Relaxed structures from a DFT study of F on C's site next to interstitial F in SiC (P63mc)

They can include metastable forms and reference structures, such as a clean host or a free molecule. Learned potentials proposed many of the starting structures, and made any amorphous part.

A periodic cell (C199F2Si200, charge +2), relaxed in HSE06:
401
Lattice="15.3642 0 0 -7.6821 13.3058 0 0 0 20.1129" pbc="T T T"
Si -1.525 2.677 0.005
Si 10.752 2.663 -0.001
Si 4.601 13.289 0.005
F -6.978 12.899 1.305
C 6.168 0.004 1.878
C 9.191 0.01 1.882
C 12.198 0.009 1.895
C 1.496 2.601 1.883
C 4.595 2.658 1.884
C 7.669 2.669 1.883
C 10.731 2.675 1.888
C 13.773 2.737 1.895
C -0.004 5.324 1.888
C 3.068 5.313 1.882
C 6.138 5.327 1.884
C 9.206 5.33 1.883
C 12.269 5.342 1.882
C -1.532 7.979 1.885
C 1.539 7.982 1.884
C 4.615 7.992 1.882
C 7.677 7.997 1.884
C 10.762 7.962 1.878
C -6.097 10.572 1.868
C -3.055 10.634 1.882
C 0.006 10.644 1.885
C 3.069 10.648 1.888
C 6.177 10.71 1.883
C -4.522 13.301 1.868
F 14.623 0.428 2.453
Si 3.078 1.762 2.53
Si 6.142 1.777 2.516
Si 9.197 1.783 2.519
Si 12.242 1.803 2.537
Si 1.531 4.448 2.522
Si 4.608 4.434 2.517
Si 7.673 4.441 2.516
Si 10.737 4.45 2.519
Si -1.573 4.501 2.524
Si -3.072 7.099 2.517
Si 0.004 7.102 2.518
Si 3.07 7.098 2.518
Si 6.146 7.098 2.517
Si 9.215 7.098 2.516
Si -4.565 9.705 2.515
Si -1.522 9.749 2.515
Si 1.534 9.752 2.518
Si 4.596 9.756 2.522
Si 7.695 9.76 2.53
Si -5.873 12.262 2.506
Si -3.006 12.407 2.515
Si -0.002 12.417 2.517
Si 2.998 12.418 2.524
Si -0.087 2.055 2.661
Si 5.859 12.354 2.661
C -6.17 12.433 4.334
C 3.064 1.781 4.412
C 6.139 1.775 4.406
C 9.21 1.777 4.409
C 12.283 1.779 4.423
C 1.533 4.441 4.409
C 4.605 4.437 4.406
C 7.676 4.439 4.406
C 10.748 4.441 4.409
C -1.549 4.453 4.415
C -3.077 7.104 4.407
C -0.002 7.1 4.408
C 3.07 7.098 4.406
C 6.142 7.099 4.406
C 9.214 7.101 4.406
C -4.61 9.76 4.403
C -1.537 9.758 4.406
C 1.533 9.757 4.408
C 4.603 9.758 4.409
C 7.672 9.762 4.412
C -3.075 12.419 4.403
C -0.009 12.419 4.407
C 3.051 12.421 4.415
C -0.007 1.829 4.47
C 6.095 12.398 4.47
Si 3.076 0.012 5.023
Si 6.144 0.004 5.035
Si 9.2 0.006 5.04
Si 15.343 0.013 5.024
Si 4.611 2.667 5.034
Si 7.674 2.666 5.033
Si 10.738 2.671 5.041
Si -0.006 5.333 5.039
Si 3.074 5.329 5.034
Si 6.142 5.324 5.032
Si 9.21 5.326 5.033
Si 12.277 5.336 5.04
Si -1.539 7.986 5.033
Si 1.534 7.985 5.034
Si 4.605 7.979 5.034
Si 7.678 7.979 5.034
Si 10.751 7.984 5.035
Si -3.07 10.643 5.033
Si -0.003 10.645 5.033
Si 3.06 10.644 5.039
Si 9.21 10.636 5.023
Si 12.246 0.012 5.075
Si 1.551 2.687 5.07
Si 13.794 2.695 5.075
Si 6.13 10.619 5.07
C 6.14 0.002 6.915
C 9.21 0.004 6.921
C 12.276 0.006 6.938
C 15.36 0.003 6.899
C 1.538 2.669 6.935
C 4.605 2.664 6.915
C 7.676 2.664 6.916
C 10.747 2.666 6.922
C 13.816 2.672 6.938
C -0.004 5.325 6.919
C 3.069 5.325 6.916
C 6.141 5.325 6.914
C 9.213 5.326 6.916
C 12.284 5.328 6.921
C -1.539 7.985 6.915
C 1.534 7.985 6.916
C 4.606 7.985 6.916
C 7.678 7.986 6.915
C 10.751 7.987 6.915
C -3.075 10.646 6.912
C -0.003 10.646 6.915
C 3.068 10.646 6.919
C 6.139 10.639 6.935
C -6.15 10.655 6.901
C -4.62 13.304 6.901
Si 1.534 0.89 7.546
Si 4.606 0.889 7.541
Si 7.675 0.891 7.549
Si 6.143 3.551 7.547
Si 9.21 3.553 7.55
Si -1.541 6.213 7.549
Si 1.534 6.213 7.549
Si 4.606 6.211 7.547
Si 7.678 6.211 7.547
Si 10.748 6.213 7.549
Si -3.075 8.871 7.545
Si -0.003 8.872 7.547
Si 3.069 8.871 7.549
Si 9.215 8.873 7.541
Si -4.61 11.532 7.541
Si -1.538 11.533 7.545
Si 1.53 11.534 7.549
Si 7.678 11.532 7.546
Si 10.74 0.895 7.561
Si 13.819 0.892 7.552
Si -0.004 3.557 7.559
Si 3.076 3.555 7.556
Si 12.277 3.558 7.561
Si 6.141 8.864 7.556
Si 4.6 11.531 7.559
C 1.534 0.887 9.432
C 4.605 0.887 9.43
C 7.679 0.889 9.437
C 10.75 0.891 9.445
C 13.827 0.887 9.437
C 6.144 3.549 9.435
C -0.002 3.551 9.442
C 3.073 3.551 9.441
C 9.215 3.55 9.438
C 12.286 3.551 9.445
C -1.539 6.21 9.437
C 1.535 6.21 9.437
C 4.608 6.21 9.435
C 7.68 6.211 9.435
C 10.752 6.211 9.437
C -3.074 8.871 9.433
C -0.001 8.871 9.435
C 3.071 8.872 9.437
C 6.144 8.869 9.441
C 9.216 8.874 9.43
C -4.611 11.533 9.429
C -1.537 11.533 9.433
C 1.534 11.533 9.437
C 4.606 11.533 9.442
C 7.681 11.534 9.432
Si -0.001 0.001 10.058
Si 3.072 0 10.054
Si 6.144 0 10.055
Si 9.214 0.001 10.062
Si 12.288 0.002 10.061
Si 1.536 2.663 10.058
Si 4.609 2.662 10.057
Si 7.68 2.663 10.059
Si 10.75 2.664 10.065
Si 13.825 2.664 10.061
Si -3.076 5.326 10.062
Si -0.002 5.326 10.06
Si 3.072 5.325 10.059
Si 6.144 5.323 10.057
Si 9.216 5.324 10.059
Si -4.61 7.985 10.055
Si -1.537 7.985 10.057
Si 1.535 7.984 10.059
Si 4.607 7.983 10.059
Si 7.682 7.983 10.057
Si -6.146 10.646 10.054
Si -3.073 10.645 10.053
Si -0.001 10.645 10.057
Si 3.069 10.645 10.06
Si 6.144 10.645 10.058
C 0.001 -0.001 11.941
C 3.075 -0.001 11.938
C 6.148 0 11.939
C 9.219 0 11.945
C 12.292 0.001 11.945
C -1.537 2.66 11.945
C 1.537 2.661 11.942
C 4.611 2.661 11.94
C 7.683 2.661 11.943
C 10.754 2.662 11.948
C -3.072 5.322 11.945
C -0.001 5.323 11.944
C 3.074 5.323 11.942
C 6.146 5.322 11.942
C 9.219 5.322 11.943
C -4.608 7.982 11.939
C -1.536 7.983 11.942
C 1.537 7.983 11.943
C 4.609 7.982 11.942
C 7.684 7.982 11.94
C -6.144 10.644 11.938
C -3.071 10.643 11.936
C 0.001 10.644 11.942
C 3.072 10.645 11.944
C 6.147 10.645 11.942
Si 0.001 1.774 12.567
Si 3.076 1.774 12.564
Si 6.147 1.773 12.568
Si 9.218 1.774 12.573
Si 12.291 1.774 12.572
Si -1.536 4.435 12.571
Si 1.538 4.438 12.566
Si 4.611 4.435 12.568
Si 7.682 4.435 12.57
Si 10.755 4.436 12.573
Si -3.071 7.096 12.569
Si 0.001 7.097 12.57
Si 3.073 7.096 12.571
Si 6.146 7.095 12.568
Si 9.22 7.095 12.568
Si -4.605 9.755 12.562
Si -1.534 9.756 12.567
Si 1.537 9.757 12.57
Si 4.608 9.755 12.566
Si 7.684 9.755 12.564
Si -6.143 12.418 12.563
Si -3.068 12.416 12.562
Si 0.002 12.418 12.569
Si 3.074 12.419 12.571
Si 6.146 12.419 12.567
C 0.004 1.772 14.462
C 3.078 1.773 14.455
C 6.149 1.772 14.461
C 9.221 1.773 14.465
C 12.294 1.773 14.466
C -1.533 4.431 14.466
C 1.539 4.438 14.456
C 4.612 4.435 14.461
C 7.684 4.434 14.462
C 10.757 4.434 14.465
C -3.068 7.092 14.461
C 0.003 7.095 14.462
C 3.075 7.095 14.463
C 6.147 7.095 14.461
C 9.222 7.095 14.461
C -4.6 9.752 14.452
C -1.53 9.754 14.46
C 1.54 9.756 14.462
C 4.608 9.754 14.456
C 7.686 9.754 14.455
C -6.14 12.415 14.458
C -3.063 12.414 14.452
C 0.006 12.416 14.461
C 3.078 12.418 14.466
C 6.15 12.417 14.462
Si 9.223 -0.001 15.081
Si 12.296 -0.001 15.08
Si -1.534 2.658 15.08
Si 1.543 2.667 15.063
Si 4.614 2.661 15.076
Si 7.684 2.661 15.08
Si 10.756 2.661 15.082
Si -3.07 5.319 15.081
Si 0.004 5.322 15.079
Si 3.076 5.322 15.079
Si 6.148 5.321 15.08
Si 9.22 5.321 15.08
Si -4.603 7.978 15.075
Si -1.532 7.981 15.08
Si 1.539 7.982 15.081
Si 4.611 7.981 15.079
Si 7.684 7.98 15.076
Si -6.134 10.635 15.06
Si -3.065 10.64 15.073
Si 0.004 10.642 15.08
Si 3.075 10.642 15.079
Si 6.143 10.636 15.063
Si -7.676 13.303 15.069
Si -4.595 13.301 15.06
Si -1.529 13.303 15.075
C 1.544 2.672 16.948
C -6.126 10.627 16.945
C 6.14 10.633 16.948
C -4.584 13.298 16.945
C -1.531 2.655 16.978
C 4.614 2.661 16.966
C 7.685 2.661 16.969
C 10.759 2.659 16.972
C -3.067 5.316 16.97
C 0.004 5.32 16.969
C 3.076 5.322 16.97
C 6.148 5.321 16.969
C 9.221 5.32 16.969
C -4.6 7.975 16.963
C -1.53 7.979 16.968
C 1.54 7.981 16.97
C 4.612 7.981 16.97
C 7.684 7.98 16.966
C -3.063 10.639 16.963
C 0.007 10.642 16.968
C 3.077 10.643 16.969
C -7.666 13.297 16.978
C -1.524 13.302 16.963
C 1.545 13.304 16.97
C 4.618 13.304 16.978
Si 1.583 0.904 17.528
Si 7.691 11.483 17.528
Si 4.63 0.888 17.58
Si 7.691 0.888 17.591
Si 10.758 0.888 17.597
Si 13.831 0.886 17.584
Si 0.006 3.55 17.588
Si 6.15 3.549 17.594
Si 9.22 3.548 17.595
Si 12.292 3.546 17.597
Si 3.08 3.55 17.59
Si -1.533 6.207 17.595
Si 1.54 6.209 17.595
Si 4.612 6.208 17.595
Si 7.684 6.206 17.594
Si 10.759 6.202 17.591
Si -3.065 8.864 17.591
Si 0.005 8.868 17.595
Si 3.075 8.868 17.595
Si 6.148 8.863 17.59
Si 9.228 8.853 17.58
Si -4.596 11.524 17.575
Si -1.527 11.529 17.591
Si 1.541 11.53 17.595
Si 4.611 11.526 17.588
C 1.6 0.902 19.413
C 7.701 11.47 19.413
C 4.636 0.889 19.475
C 7.693 0.89 19.484
C 10.769 0.888 19.494
C 13.868 0.864 19.544
C 0.004 3.546 19.488
C 3.07 3.543 19.493
C 6.145 3.549 19.489
C 9.219 3.548 19.49
C 12.298 3.536 19.494
C -1.534 6.204 19.491
C 1.538 6.208 19.49
C 4.609 6.21 19.491
C 7.681 6.209 19.489
C 10.758 6.198 19.484
C 9.23 8.847 19.475
C -3.067 8.864 19.487
C 0.004 8.868 19.49
C 3.075 8.87 19.49
C 6.149 8.876 19.493
C -4.596 11.524 19.477
C -1.527 11.53 19.487
C 1.542 11.532 19.49
C 4.613 11.529 19.488
Si -7.591 13.253 19.755
Si 9.221 0.001 20.107
Si 1.531 2.658 20.088
Si 4.614 2.661 20.107
Si 7.682 2.663 20.109
Si -3.072 5.321 20.107
Si 0.002 5.327 20.109
Si 3.073 5.322 20.106
Si 6.145 5.323 20.11
Si 9.217 5.322 20.109
Si -4.597 7.967 20.102
Si -1.53 7.98 20.11
Si 1.538 7.982 20.109
Si 4.61 7.984 20.106
Si 7.685 7.98 20.107
Si -6.113 10.603 20.076
Si -3.055 10.635 20.104
Si 0.007 10.641 20.11
Si 3.07 10.64 20.109
Si 6.146 10.651 20.088
Si -4.557 13.299 20.076
Si -1.516 13.304 20.102

A periodic cell (C199F2Si200, charge +1, net moment 1 μB), relaxed in HSE06:
401
Lattice="15.3642 0 0 -7.6821 13.3058 0 0 0 20.1129" pbc="T T T"
Si -1.528 2.67 0.008
Si 10.755 2.661 0.001
Si 0.003 5.325 -0.002
Si 6.145 5.323 -0.002
Si -1.532 7.98 -0.002
Si 1.538 7.983 -0.001
Si 0.005 10.643 -0.002
Si 3.071 10.641 -0.002
Si 4.606 13.294 0.008
F -6.995 12.91 1.288
C 3.148 0.001 1.871
C 6.163 0.004 1.88
C 9.192 0.007 1.884
C 12.202 0.007 1.89
C 1.513 2.626 1.88
C 4.6 2.662 1.885
C 7.672 2.667 1.884
C 10.733 2.674 1.888
C 13.777 2.735 1.89
C -0.003 5.328 1.887
C 3.07 5.32 1.884
C 6.14 5.326 1.885
C 9.208 5.328 1.884
C 12.273 5.342 1.884
C -1.534 7.98 1.885
C 1.537 7.983 1.885
C 4.61 7.987 1.884
C 7.676 7.992 1.885
C 10.761 7.967 1.88
C -6.109 10.579 1.872
C -3.059 10.636 1.883
C 0.004 10.644 1.885
C 3.067 10.645 1.887
C 6.164 10.682 1.88
F 14.619 0.43 2.472
Si 3.074 1.768 2.521
Si 6.142 1.777 2.514
Si 9.201 1.78 2.517
Si 12.253 1.796 2.523
Si 1.531 4.442 2.518
Si 4.607 4.437 2.515
Si 7.675 4.44 2.514
Si 10.742 4.447 2.517
Si -1.563 4.489 2.522
Si -3.074 7.1 2.515
Si 0.004 7.101 2.515
Si 3.071 7.097 2.515
Si 6.143 7.097 2.515
Si 9.214 7.098 2.514
Si -4.577 9.719 2.515
Si -1.525 9.751 2.513
Si 1.534 9.752 2.515
Si 4.601 9.758 2.518
Si 7.688 9.76 2.521
Si -5.881 12.266 2.532
Si -3.023 12.41 2.515
Si -0.003 12.419 2.515
Si 3.013 12.415 2.522
Si -0.067 2.065 2.655
Si 5.86 12.331 2.655
C 3.066 1.78 4.409
C 6.141 1.775 4.406
C 9.212 1.776 4.409
C 12.289 1.776 4.417
C 1.536 4.442 4.409
C 4.606 4.437 4.406
C 7.678 4.438 4.406
C 10.75 4.44 4.409
C -1.548 4.451 4.414
C -3.077 7.103 4.408
C -0.002 7.1 4.407
C 3.07 7.098 4.406
C 6.142 7.098 4.406
C 9.215 7.1 4.406
C -4.61 9.758 4.405
C -1.538 9.758 4.405
C 1.533 9.757 4.407
C 4.603 9.754 4.409
C 7.673 9.761 4.409
C -6.161 12.427 4.362
C -3.074 12.42 4.405
C -0.008 12.419 4.408
C 3.053 12.42 4.414
C 0 1.827 4.472
C 6.1 12.392 4.472
Si 3.077 0.01 5.027
Si 6.144 0.003 5.033
Si 9.203 0.004 5.037
Si 15.345 0.011 5.025
Si 4.61 2.666 5.03
Si 7.677 2.665 5.03
Si 10.745 2.667 5.035
Si -0.004 5.33 5.034
Si 3.074 5.328 5.031
Si 6.143 5.324 5.029
Si 9.212 5.325 5.03
Si 12.28 5.333 5.037
Si -1.538 7.986 5.03
Si 1.534 7.985 5.031
Si 4.605 7.979 5.031
Si 7.678 7.981 5.03
Si 10.751 7.983 5.033
Si -3.072 10.644 5.03
Si -0.003 10.645 5.03
Si 3.064 10.644 5.034
Si 9.212 10.636 5.027
Si 12.254 0.007 5.068
Si 1.551 2.686 5.066
Si 13.803 2.69 5.068
Si 6.131 10.62 5.066
C 3.066 0 6.908
C 6.142 0.002 6.915
C 9.212 0.003 6.92
C 12.278 0.005 6.937
C 15.361 0.002 6.907
C 1.54 2.669 6.935
C 4.606 2.663 6.915
C 7.678 2.663 6.915
C 10.749 2.665 6.919
C 13.817 2.67 6.937
C -0.003 5.325 6.918
C 3.071 5.325 6.916
C 6.143 5.324 6.914
C 9.215 5.325 6.915
C 12.285 5.327 6.92
C -1.539 7.985 6.914
C 1.534 7.985 6.915
C 4.606 7.984 6.916
C 7.679 7.985 6.915
C 10.751 7.986 6.915
C -3.075 10.646 6.913
C -0.003 10.646 6.914
C 3.069 10.645 6.918
C 6.141 10.637 6.935
C -6.15 10.651 6.908
Si 1.534 0.89 7.547
Si 4.607 0.89 7.542
Si 7.677 0.89 7.548
Si 6.144 3.551 7.545
Si 9.212 3.552 7.547
Si -1.54 6.213 7.547
Si 1.535 6.212 7.547
Si 4.607 6.211 7.546
Si 7.679 6.21 7.545
Si 10.749 6.212 7.548
Si -3.075 8.871 7.544
Si -0.002 8.872 7.545
Si 3.07 8.871 7.547
Si 9.215 8.871 7.542
Si -4.61 11.532 7.541
Si -1.538 11.533 7.544
Si 1.532 11.533 7.547
Si 7.679 11.532 7.547
Si 10.743 0.894 7.558
Si 13.821 0.891 7.551
Si -0.003 3.555 7.555
Si 3.077 3.554 7.555
Si 12.28 3.556 7.557
Si 6.142 8.864 7.555
Si 4.602 11.53 7.555
C 1.535 0.887 9.434
C 4.607 0.888 9.432
C 7.68 0.889 9.437
C 10.75 0.89 9.443
C 13.827 0.888 9.438
C 6.145 3.549 9.435
C 9.216 3.55 9.437
C -0.002 3.55 9.441
C 3.074 3.551 9.441
C 12.286 3.551 9.443
C -1.539 6.21 9.436
C 1.535 6.21 9.437
C 4.608 6.21 9.435
C 7.681 6.21 9.435
C 10.752 6.21 9.437
C -3.074 8.871 9.433
C -0.001 8.871 9.435
C 3.072 8.871 9.437
C 6.144 8.868 9.441
C 9.217 8.872 9.432
C -4.61 11.532 9.43
C -1.537 11.533 9.433
C 1.535 11.533 9.436
C 4.606 11.532 9.441
C 7.681 11.533 9.434
Si -0.001 0.001 10.057
Si 3.072 0 10.054
Si 6.145 0.001 10.055
Si 9.215 0.001 10.06
Si 12.288 0.001 10.059
Si 1.536 2.663 10.057
Si 4.61 2.662 10.057
Si 7.68 2.663 10.058
Si 10.751 2.664 10.063
Si 13.825 2.663 10.059
Si -3.075 5.325 10.06
Si -0.002 5.325 10.059
Si 3.073 5.325 10.058
Si 6.145 5.323 10.057
Si 9.217 5.323 10.058
Si -4.61 7.984 10.055
Si -1.537 7.984 10.056
Si 1.535 7.984 10.057
Si 4.607 7.982 10.058
Si 7.682 7.982 10.057
Si -6.146 10.645 10.054
Si -3.073 10.645 10.053
Si -0.001 10.645 10.056
Si 3.069 10.645 10.059
Si 6.144 10.644 10.057
C 0.001 0 11.941
C 3.075 -0.001 11.938
C 6.147 0 11.939
C 9.219 0 11.945
C 12.291 0.001 11.944
C -1.537 2.661 11.944
C 1.537 2.661 11.941
C 4.611 2.661 11.941
C 7.683 2.661 11.943
C 10.754 2.662 11.947
C -3.073 5.322 11.945
C -0.001 5.323 11.943
C 3.074 5.323 11.942
C 6.146 5.322 11.942
C 9.219 5.322 11.943
C -4.608 7.982 11.939
C -1.536 7.983 11.941
C 1.537 7.983 11.943
C 4.609 7.982 11.942
C 7.683 7.982 11.941
C -6.144 10.644 11.938
C -3.071 10.644 11.936
C 0.001 10.644 11.941
C 3.072 10.645 11.943
C 6.146 10.644 11.941
Si 0 1.774 12.566
Si 3.075 1.774 12.564
Si 6.147 1.774 12.569
Si 9.218 1.774 12.572
Si 12.291 1.774 12.572
Si -1.536 4.435 12.571
Si 1.537 4.438 12.566
Si 4.61 4.436 12.569
Si 7.682 4.435 12.571
Si 10.755 4.436 12.572
Si -3.071 7.096 12.569
Si 0 7.097 12.57
Si 3.073 7.096 12.571
Si 6.146 7.096 12.569
Si 9.22 7.095 12.569
Si -4.605 9.755 12.563
Si -1.535 9.757 12.568
Si 1.536 9.757 12.57
Si 4.607 9.756 12.566
Si 7.683 9.755 12.565
Si -6.144 12.418 12.563
Si -3.069 12.417 12.563
Si 0.001 12.418 12.569
Si 3.073 12.418 12.571
Si 6.146 12.418 12.566
C 0.003 1.774 14.459
C 3.077 1.773 14.455
C 6.148 1.773 14.461
C 9.22 1.773 14.464
C 12.294 1.773 14.465
C -1.534 4.433 14.464
C 1.539 4.439 14.455
C 4.611 4.435 14.461
C 7.683 4.435 14.462
C 10.757 4.434 14.464
C -3.069 7.093 14.461
C 0.002 7.095 14.462
C 3.074 7.096 14.462
C 6.147 7.095 14.461
C 9.221 7.095 14.461
C -4.601 9.752 14.452
C -1.532 9.755 14.46
C 1.538 9.756 14.462
C 4.607 9.754 14.455
C 7.685 9.755 14.455
C -6.14 12.416 14.455
C -3.064 12.414 14.452
C 0.005 12.417 14.461
C 3.077 12.418 14.464
C 6.148 12.417 14.459
Si 9.222 -0.001 15.082
Si 12.295 -0.001 15.08
Si -1.534 2.659 15.08
Si 1.541 2.668 15.065
Si 4.613 2.661 15.078
Si 7.684 2.661 15.082
Si 10.756 2.661 15.083
Si -3.071 5.32 15.082
Si 0.003 5.322 15.08
Si 3.075 5.323 15.08
Si 6.147 5.321 15.082
Si 9.22 5.321 15.082
Si -4.604 7.979 15.077
Si -1.533 7.982 15.081
Si 1.538 7.982 15.082
Si 4.61 7.981 15.08
Si 7.684 7.981 15.078
Si -6.136 10.637 15.063
Si -3.067 10.641 15.076
Si 0.003 10.643 15.081
Si 3.074 10.642 15.08
Si 6.142 10.637 15.065
Si -7.678 13.304 15.066
Si -4.597 13.301 15.062
Si -1.53 13.304 15.077
C 1.542 2.673 16.947
C -6.129 10.63 16.945
C 6.139 10.634 16.947
C -4.588 13.299 16.945
C -1.531 2.656 16.974
C 4.613 2.662 16.966
C 7.685 2.661 16.969
C 10.758 2.659 16.971
C -3.068 5.317 16.969
C 0.003 5.321 16.969
C 3.076 5.322 16.968
C 6.147 5.321 16.969
C 9.22 5.32 16.969
C -4.602 7.976 16.964
C -1.532 7.98 16.969
C 1.539 7.982 16.97
C 4.611 7.981 16.969
C 7.684 7.98 16.966
C -3.066 10.641 16.964
C 0.005 10.642 16.969
C 3.076 10.643 16.969
C -7.67 13.299 16.965
C -1.526 13.303 16.964
C 1.543 13.304 16.969
C 4.616 13.304 16.974
Si 1.575 0.903 17.533
Si 7.688 11.491 17.533
Si 4.625 0.888 17.584
Si 7.689 0.887 17.594
Si 10.757 0.887 17.599
Si 13.831 0.885 17.585
Si 0.005 3.549 17.592
Si 6.149 3.549 17.597
Si 9.22 3.547 17.597
Si 12.293 3.546 17.599
Si 3.078 3.551 17.592
Si -1.534 6.207 17.597
Si 1.539 6.209 17.597
Si 4.611 6.208 17.597
Si 7.683 6.207 17.597
Si 10.758 6.203 17.594
Si -3.068 8.866 17.594
Si 0.003 8.869 17.597
Si 3.075 8.868 17.597
Si 6.146 8.865 17.592
Si 9.226 8.856 17.584
Si -4.6 11.527 17.581
Si -1.53 11.53 17.594
Si 1.54 11.531 17.597
Si 4.611 11.527 17.592
C 1.591 0.905 19.41
C 7.694 11.476 19.41
C 4.631 0.89 19.477
C 7.691 0.89 19.485
C 10.766 0.887 19.492
C 13.862 0.867 19.528
C 0.003 3.546 19.489
C 3.072 3.547 19.491
C 6.145 3.549 19.49
C 9.22 3.548 19.49
C 12.297 3.539 19.492
C -1.535 6.206 19.49
C 1.538 6.208 19.49
C 4.609 6.209 19.49
C 7.681 6.209 19.49
C 10.757 6.2 19.485
C -3.069 8.866 19.487
C 0.003 8.869 19.49
C 3.075 8.87 19.49
C 6.146 8.873 19.491
C 9.228 8.85 19.477
C -4.603 11.528 19.481
C -1.53 11.531 19.487
C 1.541 11.532 19.49
C 4.613 11.53 19.489
Si -7.601 13.259 19.782
Si 3.113 0.001 20.084
Si 6.161 -0.001 20.106
Si 9.221 0 20.11
Si 1.536 2.658 20.094
Si 4.61 2.661 20.11
Si 7.682 2.663 20.11
Si -3.072 5.32 20.11
Si 3.073 5.323 20.11
Si 9.217 5.322 20.11
Si -4.6 7.971 20.106
Si 4.609 7.983 20.11
Si 7.683 7.983 20.11
Si -6.127 10.609 20.084
Si -3.062 10.638 20.107
Si 6.148 10.647 20.094
